Relaxed structures from a DFT study of gaseous Re(OH)4; name: tetrahydroxorhenium

They can include metastable forms and fragments. An ion may have rearranged or come apart. Learned potentials proposed many of the starting structures.

The neutral form of Re(OH)4 (4 H, 4 O and 1 Re atoms, doublet), relaxed in ωB97X-D3(BJ):
9
pbc="F F F"
Re 0 0 0
O -1.043 1.189 -1.021
H -1.487 1.912 -0.56
O -0.321 1.035 1.54
H 0.067 0.741 2.372
O 0.926 -1.266 1.041
H 1.3 -2.034 0.593
O 0.438 -0.958 -1.56
H 0.118 -0.618 -2.404

The cation of Re(OH)4 (4 H, 4 O and 1 Re atoms, charge +1, singlet), relaxed in ωB97X-D3(BJ):
9
pbc="F F F"
Re 0 -0.001 0
O -1.404 1.012 -0.51
H -2.349 0.963 -0.31
O 0.398 0.925 1.498
H 0.974 1.684 1.66
O 0.456 -1.602 0.699
H -0.025 -2.436 0.782
O 0.551 -0.338 -1.686
H 1.399 -0.209 -2.132

The anion of Re(OH)4 (4 H, 4 O and 1 Re atoms, charge -1, triplet), relaxed in ωB97X-D3(BJ):
9
pbc="F F F"
Re -0.002 -0.001 0.001
O -1.049 1.243 -1.029
H -1.319 1.971 -0.455
O -0.315 1.256 1.537
H 0.084 0.926 2.346
O 1.063 -1.235 1.025
H 1.332 -1.963 0.451
O 0.307 -1.262 -1.535
H -0.101 -0.936 -2.341
